Relaxed surfaces of FeGaPt (P63/mmc)

Miller indices refer to the conventional cell with roughly a = 4.3 Å, c = 5.3 Å. A slab's termination, or an adsorbate's site, needn't be the most stable one. Unless it was free, the lattice is the bulk crystal's, which may come from another functional.

A (0001) slab (8 Fe, 8 Ga and 8 Pt atoms, net moment 25.8 μB), relaxed in r2SCAN:
24
Lattice="4.3097 0 0 0 7.4646 0 0 0 24.8599" pbc="T T F"
Fe 0 0.011 7.614
Ga 0 2.548 8.279
Ga 2.155 6.138 8.28
Pt 2.155 1.206 8.482
Pt 0 4.999 8.616
Fe 2.155 3.675 9.664
Fe 0 0.02 9.974
Pt 0 2.491 11.044
Pt 2.155 6.221 11.066
Ga 2.155 1.24 11.153
Ga 0 4.981 11.181
Fe 2.155 3.722 12.278
Fe 0 0.01 12.582
Ga 0 2.492 13.707
Ga 2.155 6.216 13.679
Pt 2.155 1.241 13.816
Pt 0 4.976 13.794
Fe 2.155 3.712 14.886
Fe 0 0.058 15.196
Pt 2.155 6.198 16.244
Pt 0 2.526 16.378
Ga 2.155 1.184 16.581
Ga 0 5.059 16.58
Fe 2.155 3.721 17.246

A (0001) slab (4 Fe, 4 Ga and 4 Pt atoms, net moment 13.2 μB), relaxed in r2SCAN with the first 6 atoms held:
12
Lattice="4.3097 0 0 -2.1548 3.7323 0 0 0 23.5299" pbc="T T F"
Pt 2.155 1.244 9.77
Ga 0 2.488 9.77
Fe 0 0 11.1
Ga 2.155 1.244 12.43
Pt 0 2.488 12.43
Fe 0 0 13.76
Ga 2.155 1.244 7.005
Pt 0 2.488 7.264
Fe 0 0 8.325
Ga 0 2.488 15.082
Pt 2.155 1.244 15.324
Fe 0 0 16.118

A (10-12) slab (10 Fe, 10 Ga and 10 Pt atoms, net moment 31.8 μB), relaxed in r2SCAN:
30
Lattice="4.3097 0 0 0 9.1663 0 0 0 23.6066" pbc="T T F"
Ga 0 6.085 7.129
Ga 0 0.217 7.363
Pt 2.155 1.422 7.559
Fe 0 3.279 7.602
Fe 2.155 7.803 7.628
Pt 2.155 4.933 7.699
Pt 0 7.581 9.3
Ga 2.155 3.074 9.398
Fe 0 4.701 9.642
Fe 2.155 0.017 9.715
Pt 0 1.741 9.861
Ga 2.155 6.371 9.881
Pt 2.155 4.468 11.494
Ga 0 9.073 11.576
Fe 2.155 1.592 11.803
Fe 0 6.175 11.803
Ga 0 3.277 12.031
Pt 2.155 7.883 12.112
Pt 0 1.443 13.746
Ga 2.155 5.979 13.726
Fe 2.155 3.167 13.891
Fe 0 7.65 13.965
Ga 2.155 0.111 14.209
Pt 0 4.769 14.307
Pt 2.155 7.417 15.908
Pt 2.155 1.762 16.048
Fe 2.155 4.547 15.978
Fe 0 9.072 16.004
Ga 0 2.967 16.244
Ga 0 6.265 16.478

A (10-13) slab (28 Fe, 28 Ga and 28 Pt atoms, net moment 88.7 μB), relaxed in r2SCAN:
84
Lattice="8.6194 0 0 2.1548 12.3964 0 0 0 25.432" pbc="T T F"
Ga 8.575 3.262 7.333
Ga 4.274 2.701 7.412
Fe 8.594 0.431 7.506
Pt 2.004 1.934 7.897
Pt 6.54 1.917 7.877
Ga 8.548 6.188 7.987
Fe 2.122 4.653 8.132
Fe 6.42 4.698 8.117
Ga 4.306 6.256 8.158
Pt 2.089 7.314 8.424
Pt 6.456 7.461 8.423
Ga 4.368 11.923 8.698
Ga 8.509 11.937 8.744
Fe 4.252 9.089 8.793
Fe 8.621 9.11 8.813
Pt 2.126 10.748 9.095
Pt 6.438 10.575 9.199
Fe 4.277 1.041 9.528
Pt 4.283 4.092 9.642
Fe 8.581 1.27 9.715
Pt 8.583 4.176 9.812
Ga 2.129 2.882 10.25
Ga 6.427 2.88 10.21
Fe 2.182 5.616 10.414
Fe 6.405 5.658 10.398
Ga 2.123 8.633 10.513
Ga 6.484 8.527 10.636
Pt 8.647 7.215 10.795
Pt 4.267 7.287 10.838
Fe 4.265 10.199 11.015
Fe 8.637 10.207 11.061
Pt 2.115 0.6 11.256
Pt 6.452 0.658 11.35
Ga 2.116 11.818 11.648
Ga 6.456 11.811 11.555
Fe 4.28 2.275 11.871
Fe 8.626 2.325 12.044
Ga 4.326 5.189 12.224
Ga 8.586 5.183 12.26
Pt 6.448 3.901 12.586
Pt 2.159 3.974 12.614
Fe 2.155 6.796 12.716
Fe 6.465 6.796 12.716
Pt 2.151 9.618 12.818
Pt 6.481 9.69 12.846
Ga 4.343 8.408 13.172
Ga 8.603 8.402 13.208
Fe 4.303 11.266 13.388
Fe 8.649 11.317 13.561
Ga 2.194 1.774 13.785
Ga 6.473 1.78 13.877
Pt 4.322 0.537 14.082
Pt 8.659 0.595 14.176
Fe 4.292 3.384 14.371
Fe 8.664 3.392 14.417
Pt 8.662 6.304 14.594
Pt 4.282 6.377 14.637
Ga 6.445 5.064 14.796
Ga 2.187 4.958 14.919
Fe 6.524 7.933 15.034
Fe 2.128 7.976 15.018
Ga 2.181 10.71 15.182
Ga 6.502 10.712 15.222
Pt 4.346 9.416 15.62
Fe 4.348 12.322 15.717
Pt 8.646 9.5 15.79
Fe 6.497 0.154 15.904
Pt 6.491 3.016 16.233
Pt 2.184 2.843 16.337
Fe 4.308 4.482 16.619
Fe 8.677 4.502 16.639
Ga 4.42 1.655 16.688
Ga 8.561 1.668 16.734
Pt 6.473 6.13 17.009
Pt 2.22 6.278 17.008
Ga 8.623 7.336 17.274
Fe 2.188 8.939 17.3
Fe 6.509 8.893 17.315
Ga 4.381 7.403 17.445
Pt 2.306 11.657 17.535
Pt 6.389 11.674 17.555
Fe 2.18 0.764 17.926
Ga 8.655 10.891 18.02
Ga 4.354 10.33 18.099

A (11-24) slab (20 Fe, 20 Ga and 20 Pt atoms, net moment 63 μB), relaxed in r2SCAN:
60
Lattice="7.4646 0 0 0 10.1289 0 0 0 24.406" pbc="T T F"
Ga 6.198 2.532 7.21
Ga 1.266 7.597 7.21
Fe 0.068 0.234 7.407
Pt 1.21 2.797 7.444
Fe 7.396 5.298 7.407
Pt 6.255 7.861 7.444
Ga 2.594 0.79 7.994
Ga 4.87 5.855 7.994
Pt 5.038 0.487 8.105
Pt 2.426 5.552 8.105
Fe 3.744 3.204 8.311
Fe 3.721 8.269 8.311
Pt 6.114 4.039 9.32
Pt 1.351 9.104 9.32
Fe 0.071 1.472 9.505
Fe 7.393 6.536 9.505
Ga 1.172 4.015 9.623
Ga 6.293 9.079 9.623
Ga 5.035 1.987 10.313
Ga 2.429 7.051 10.313
Fe 3.747 4.585 10.436
Fe 3.718 9.65 10.436
Pt 2.554 2.091 10.52
Pt 4.911 7.156 10.52
Ga 1.249 0.277 11.635
Ga 6.215 5.341 11.635
Fe 7.46 2.831 11.703
Fe 0.004 7.895 11.703
Pt 6.213 0.337 11.76
Pt 1.252 5.402 11.76
Pt 4.984 3.417 12.646
Pt 2.48 8.482 12.646
Fe 3.737 0.924 12.703
Fe 3.728 5.988 12.703
Ga 2.483 3.478 12.771
Ga 4.982 8.542 12.771
Pt 1.178 1.663 13.886
Pt 6.286 6.728 13.886
Fe 0.014 4.234 13.97
Fe 7.45 9.298 13.97
Ga 6.162 1.768 14.093
Ga 1.303 6.832 14.093
Ga 4.904 4.805 14.783
Ga 2.561 9.869 14.783
Fe 3.661 2.283 14.901
Fe 3.804 7.347 14.901
Pt 2.381 4.78 15.086
Pt 5.083 9.844 15.086
Fe 7.453 0.551 16.095
Fe 0.012 5.615 16.095
Pt 6.159 3.267 16.301
Pt 1.306 8.332 16.301
Ga 1.138 2.964 16.412
Ga 6.327 8.029 16.412
Pt 2.523 0.958 16.962
Fe 3.664 3.521 16.999
Pt 4.942 6.022 16.962
Fe 3.801 8.585 16.999
Ga 4.999 1.223 17.196
Ga 2.466 6.287 17.196
